Relaxed structures: Fm-3m Ar(100) on Fd-3m ZnGa2O4(100)

5 cells of Ar(100) on 2 of ZnGa2O4(100), with [031] along [001]; the film is strained by +1.7% and +1.7% in the plane and −2.4% along its normal. The learned potential PET-MAD placed the film on the substrate, for up to three pairs of terminations. DFT then relaxed up to 6 Å on each side of the interface, with the rest of the substrate held and the rest of the film rigid, and the same atoms of each slab alone.

The interface (Ar35Ga36O72Zn18), relaxed in r2SCAN+rVV10:
161
Lattice="5.8848 5.8848 0 -5.8848 5.8848 0 0 0 51.2" pbc="T T F"
O 1.43 2.676 6.682
O -1.661 3.878 6.701
O 1.43 8.561 6.682
O -1.661 9.763 6.701
Ga -0.043 3.439 7.045
Ga -0.043 9.323 7.045
Zn -2.963 2.997 7.738
Zn 2.922 2.997 7.738
O -0.057 1.24 8.84
O 0.058 4.543 8.791
O -0.058 7.125 8.84
O 0.058 10.428 8.791
O -2.989 4.616 9.046
O 2.896 4.616 9.046
Ga -1.454 5.833 8.988
Ga 4.431 5.833 8.988
Ga -4.465 5.943 9.042
Ga 1.42 5.943 9.042
O -2.935 7.192 8.964
O 2.95 7.193 8.964
Zn 0.006 2.873 9.969
Zn 0.006 8.758 9.969
O -1.612 5.873 10.947
O 4.273 5.873 10.947
Ga -2.958 4.418 11.019
Ga 2.927 4.418 11.019
O -4.28 5.912 10.976
O 1.605 5.912 10.976
Ga -2.922 7.365 11.001
Ga 2.963 7.365 11.001
O -1.606 2.945 11.095
O 1.61 2.937 11.098
O -1.606 8.83 11.095
O 1.61 8.822 11.098
Zn -0.013 5.886 12.083
Zn 5.872 5.886 12.083
O -2.942 4.279 12.995
O 2.942 4.279 12.995
O -2.942 7.49 12.995
O 2.942 7.49 12.995
Ga -1.471 2.942 13.09
Ga 1.471 2.942 13.09
Ga -1.471 8.827 13.09
Ga 1.471 8.827 13.09
O 0 1.605 13.185
O 0 4.279 13.185
O 0 7.49 13.185
O 0 10.164 13.185
Zn -2.942 5.885 14.131
Zn 2.942 5.885 14.131
O -1.337 2.942 15.076
O 1.337 2.942 15.076
O -1.337 8.827 15.076
O 1.337 8.827 15.076
Ga 0 1.471 15.171
Ga 0 4.414 15.171
Ga 0 7.356 15.171
Ga 0 10.298 15.171
O -4.548 5.885 15.266
O -1.337 5.885 15.266
O 1.337 5.885 15.266
O 4.548 5.885 15.266
Zn -2.942 2.942 16.211
Zn 2.942 2.942 16.211
O 0 1.337 17.157
O 0 4.548 17.157
O 0 7.222 17.157
O 0 10.433 17.157
O -2.942 4.548 17.346
O 2.942 4.548 17.346
Ga -4.414 5.885 17.252
Ga -1.471 5.885 17.252
Ga 1.471 5.885 17.252
Ga 4.414 5.885 17.252
O -2.942 7.222 17.346
O 2.942 7.222 17.346
Zn 0 2.942 18.292
Zn 0 8.827 18.292
O -4.279 5.885 19.237
O -1.605 5.885 19.237
O 1.605 5.885 19.237
O 4.279 5.885 19.237
Ga -2.942 4.414 19.332
Ga 2.942 4.414 19.332
Ga -2.942 7.356 19.332
Ga 2.942 7.356 19.332
O -1.605 2.942 19.427
O 1.605 2.942 19.427
O -1.605 8.827 19.427
O 1.606 8.827 19.427
Zn 0.002 5.862 20.332
Zn 0.002 11.725 20.377
O -2.945 4.274 21.341
O 2.957 4.283 21.312
O -2.949 7.474 21.306
O 2.941 7.509 21.328
Ga -1.474 2.929 21.424
Ga 1.5 2.959 21.418
O 0.036 7.479 21.42
Ga -1.452 8.82 21.385
O 0.031 1.607 21.454
O -0.015 4.258 21.459
Ga 1.469 8.851 21.453
O 0.009 10.162 21.569
Zn 2.873 5.897 22.441
Zn -2.911 5.881 22.455
Ga 0.016 7.223 23.346
O -1.327 8.672 23.294
Ga 0.088 1.466 23.363
O 1.349 2.964 23.418
Ga -0.013 4.44 23.407
O -1.268 2.925 23.459
O 4.591 5.99 23.502
O 1.265 8.757 23.496
O 1.28 5.825 23.569
O -1.326 5.862 23.632
O -4.59 5.863 23.734
Ga -0.074 10.219 23.65
Zn -2.625 8.772 24.715
Zn 2.933 8.709 24.759
Ga 3.97 5.826 25.342
Ga -3.36 5.927 25.349
O -1.162 10.11 25.367
O -3.142 4.313 25.847
O 3.163 7.208 25.894
O -3.375 7.579 25.866
Ar 0.015 5.94 26.717
Ar 0.379 0.417 28.077
Ar 2.808 4.238 28.307
Ar -1.54 3.306 28.536
Ar 0.744 8.774 28.601
Ar -2.164 6.831 29.754
Ar 1.311 6.226 31.235
Ar 0.628 2.567 31.282
Ar 4.911 5.032 31.328
Ar -3.276 3.862 31.549
Ar 2.643 3.849 33.96
Ar -0.888 5.026 33.96
Ar -4.419 6.203 33.96
Ar 3.82 7.38 33.96
Ar 0.289 8.557 33.96
Ar 0.289 2.672 36.487
Ar -3.242 3.849 36.487
Ar 4.997 5.026 36.487
Ar 1.466 6.203 36.487
Ar -2.065 7.38 36.487
Ar 2.643 3.849 39.014
Ar -0.888 5.026 39.014
Ar -4.419 6.203 39.014
Ar 3.82 7.38 39.014
Ar 0.289 8.557 39.014
Ar 0.269 2.664 41.673
Ar -3.261 3.841 41.673
Ar 4.977 5.018 41.673
Ar 1.446 6.195 41.673
Ar -2.084 7.372 41.673
Ar 2.609 3.845 44.362
Ar -0.922 5.022 44.362
Ar -4.452 6.199 44.362
Ar 3.786 7.376 44.362
Ar 0.255 8.553 44.362

The strained slab of Fm-3m Ar(100) alone (Ar35), relaxed in r2SCAN+rVV10:
35
Lattice="5.8848 5.8848 0 -5.8848 5.8848 0 0 0 28.8" pbc="T T F"
Ar 2.613 3.863 6.524
Ar -0.918 5.04 6.524
Ar -4.448 6.217 6.524
Ar 3.79 7.394 6.524
Ar 0.259 8.571 6.524
Ar 0.274 2.683 9.214
Ar -3.257 3.86 9.214
Ar 4.981 5.037 9.214
Ar 1.451 6.214 9.214
Ar -2.08 7.391 9.214
Ar 2.648 3.868 11.874
Ar -0.883 5.044 11.874
Ar -4.414 6.221 11.874
Ar 3.825 7.398 11.874
Ar 0.294 8.575 11.874
Ar 0.294 2.69 14.401
Ar -3.237 3.868 14.401
Ar 5.002 5.044 14.401
Ar 1.471 6.221 14.401
Ar -2.06 7.398 14.401
Ar 2.648 3.868 16.928
Ar -0.883 5.044 16.928
Ar -4.414 6.221 16.928
Ar 3.825 7.398 16.928
Ar 0.294 8.575 16.928
Ar 0.274 2.683 19.587
Ar -3.257 3.86 19.587
Ar 4.982 5.037 19.587
Ar 1.451 6.213 19.587
Ar -2.08 7.39 19.587
Ar 2.614 3.863 22.276
Ar -0.917 5.04 22.276
Ar -4.448 6.217 22.276
Ar 3.791 7.394 22.276
Ar 0.26 8.571 22.276

The interface (Ar35Ga36O72Zn18), relaxed in r2SCAN+rVV10:
161
Lattice="5.8848 5.8848 0 -5.8848 5.8848 0 0 0 51.2" pbc="T T F"
O 1.332 3.342 6.578
O 1.332 9.227 6.578
Ga -0.07 4.226 7.05
O -1.476 5.254 6.966
O 4.409 5.254 6.966
Ga -0.07 10.111 7.05
Zn 2.412 2.984 8.046
Zn 2.412 8.868 8.046
Ga -1.542 5.882 8.767
Ga 4.343 5.882 8.767
O -0.055 1.241 8.896
O -0.055 7.126 8.896
O 0.041 4.487 8.982
O -3.038 7.221 8.984
O 2.846 7.221 8.984
O 0.041 10.371 8.982
O -3.064 4.586 9.122
O 2.821 4.586 9.122
Ga -4.55 5.909 9.212
Ga 1.335 5.909 9.212
Zn -0.014 2.815 10.049
Zn -0.014 8.7 10.049
O -1.639 5.894 10.927
O 4.246 5.894 10.927
Ga -2.931 4.426 11.08
Ga 2.954 4.426 11.08
O -4.287 5.915 11.09
O 1.597 5.915 11.09
Ga -2.916 7.355 11.079
Ga 2.969 7.355 11.079
O -1.614 2.94 11.164
O 1.618 2.926 11.164
O -1.614 8.825 11.164
O 1.618 8.811 11.164
Zn -0.081 5.884 12.124
Zn 5.804 5.884 12.124
O -2.942 4.279 13.059
O 2.942 4.279 13.059
O -2.942 7.49 13.059
O 2.942 7.49 13.059
O 0 1.605 13.249
Ga -1.471 2.942 13.154
Ga 1.471 2.942 13.154
O 0 4.279 13.249
O 0 7.49 13.249
Ga -1.471 8.827 13.154
Ga 1.471 8.827 13.154
O 0 10.164 13.249
Zn -2.942 5.885 14.194
Zn 2.942 5.885 14.194
O -1.337 2.942 15.139
O 1.337 2.942 15.139
O -1.337 8.827 15.139
O 1.337 8.827 15.139
Ga 0 1.471 15.234
Ga 0 4.414 15.234
Ga 0 7.356 15.234
Ga 0 10.298 15.234
O -4.548 5.885 15.329
O -1.337 5.885 15.329
O 1.337 5.885 15.329
O 4.548 5.885 15.329
Zn -2.942 2.942 16.275
Zn 2.942 2.942 16.275
O 0 1.337 17.22
O 0 4.548 17.22
O 0 7.222 17.22
O 0 10.433 17.22
Ga -4.414 5.885 17.315
Ga -1.471 5.885 17.315
Ga 1.471 5.885 17.315
Ga 4.414 5.885 17.315
O -2.942 4.548 17.41
O 2.942 4.548 17.41
O -2.942 7.222 17.41
O 2.942 7.222 17.41
Zn 0 2.942 18.355
Zn 0 8.827 18.355
O -4.279 5.885 19.301
O -1.605 5.885 19.301
O 1.605 5.885 19.301
O 4.279 5.885 19.301
Ga -2.942 4.414 19.395
Ga 2.942 4.414 19.395
Ga -2.942 7.356 19.395
Ga 2.942 7.356 19.395
O -1.605 2.942 19.491
O 1.605 2.942 19.491
O -1.605 8.827 19.491
O 1.606 8.827 19.491
Zn 0 5.808 20.43
Zn 0 11.691 20.431
O -2.94 4.272 21.386
O 2.946 4.272 21.386
O -2.929 7.5 21.384
O 2.956 7.502 21.384
O -0.022 1.601 21.459
Ga -1.468 2.967 21.469
Ga 1.462 2.957 21.476
O -0.023 7.485 21.463
Ga -1.469 8.85 21.47
Ga 1.463 8.84 21.477
O -0.008 4.246 21.624
O -0.007 10.127 21.625
Zn -2.83 5.868 22.51
Zn 3.054 5.87 22.507
Ga -0.021 1.336 23.333
Ga -0.024 7.221 23.338
O 1.303 2.82 23.437
O 1.302 8.705 23.442
O -1.336 2.846 23.549
O -1.247 5.838 23.648
O 4.642 5.838 23.634
O -4.492 5.923 23.59
O 1.39 5.923 23.586
O -1.343 8.726 23.553
Ga -0.012 4.342 23.784
Ga -0.018 10.227 23.781
Zn -2.973 8.247 24.5
Zn 2.917 8.255 24.494
Ga -4.269 5.803 25.533
Ga 1.643 5.8 25.521
O 0.567 4.428 25.593
O 0.541 10.313 25.592
O -3.346 7.189 25.98
O 2.616 7.154 25.957
Ar -2.271 4.072 27.395
Ar -0.554 7.785 27.557
Ar 1.198 3.351 28.681
Ar -0.123 11.41 28.673
Ar 2.499 6.808 29.18
Ar -2.904 6.515 30.243
Ar 3.652 4.136 31.378
Ar -0.873 2.035 31.501
Ar 1.376 9.292 31.466
Ar 0.21 5.58 31.59
Ar 1.386 3.234 34.063
Ar -2.145 4.411 34.063
Ar 2.563 6.765 34.063
Ar -0.968 7.942 34.063
Ar 0.209 11.473 34.063
Ar -0.968 2.057 36.59
Ar 3.74 4.411 36.59
Ar 0.209 5.588 36.59
Ar -3.322 6.765 36.59
Ar 1.386 9.119 36.59
Ar 1.386 3.234 39.117
Ar -2.145 4.411 39.117
Ar 2.563 6.765 39.117
Ar -0.968 7.942 39.117
Ar 0.209 11.473 39.117
Ar -0.988 2.049 41.776
Ar 3.72 4.403 41.776
Ar 0.189 5.58 41.776
Ar -3.342 6.757 41.776
Ar 1.366 9.111 41.776
Ar 1.352 3.229 44.465
Ar -2.179 4.406 44.465
Ar 2.529 6.76 44.465
Ar -1.002 7.937 44.465
Ar 0.175 11.468 44.465
